Relaxed crystal structures

Th2GeO6 (Ccce), relaxed in HSE06:
{"group": "Ccce", "origin": 1, "cell": {"a": 5.569, "b": 15.3, "c": 5.595}, "sites": [["Ge", "4a", 0, 0, 0], ["Th", "8f", 0, 0.3405, 0], ["O", "8h", 0.25, 0.25, 0.2658], ["O", "16i", 0.1694, 0.0766, 0.1671]]}

Th3GeO8 (P4/nbm), relaxed in HSE06:
{"group": "P4/nbm", "origin": 1, "cell": {"a": 5.582, "c": 10.438}, "sites": [["Ge", "2c", 0, 0.5, 0], ["Th", "2d", 0, 0.5, 0.5], ["Th", "4g", 0, 0, 0.2338], ["O", "8m", 0.1683, 0.6683, 0.1122], ["O", "8m", 0.2588, 0.7588, 0.3664]]}

GeSb2O5 (Cmc21), relaxed in PBE0:
{"group": "Cmc2_1", "cell": {"a": 16.695, "b": 5.167, "c": 5.463}, "sites": [["Sb", "8b", 0.1614, 0.186, 0.28], ["Ge", "4a", 0, 0.301, 0.7227], ["O", "8b", 0.086, 0.1204, 0.6685], ["O", "8b", 0.2793, 0.4341, 0.4791], ["O", "4a", 0, 0.4321, 0.0196]]}

Ge3SiO8 (Cmmm), relaxed in r2SCAN0:
{"group": "Cmmm", "cell": {"a": 6.091, "b": 6.112, "c": 5.597}, "sites": [["Si", "2a", 0, 0, 0], ["Ge", "2d", 0, 0, 0.5], ["Ge", "4l", 0, 0.5, 0.246], ["O", "4g", 0.2973, 0, 0], ["O", "4h", 0.3059, 0, 0.5], ["O", "8n", 0, 0.1903, 0.2391]]}

MgGeO3 (R3c), relaxed in HSE06:
{"group": "R3c", "cell": {"a": 4.983, "c": 13.121}, "sites": [["Ge", "6a", 0, 0, 0], ["Mg", "6a", 0, 0, 0.2875], ["O", "18b", 0.0535, 0.3485, 0.0681]]}

HfGe3O8 (C2/m), relaxed in HSE06:
{"group": "C2/m", "cell": {"a": 8.963, "b": 5.958, "c": 4.525, "beta": 88.85}, "sites": [["Hf", "2a", 0, 0, 0], ["Ge", "2b", 0, 0.5, 0], ["Ge", "4f", 0.25, 0.25, 0.5], ["O", "4i", 0.1528, 0, 0.3374], ["O", "4i", 0.6575, 0, 0.291], ["O", "8j", 0.101, 0.2692, 0.7983]]}
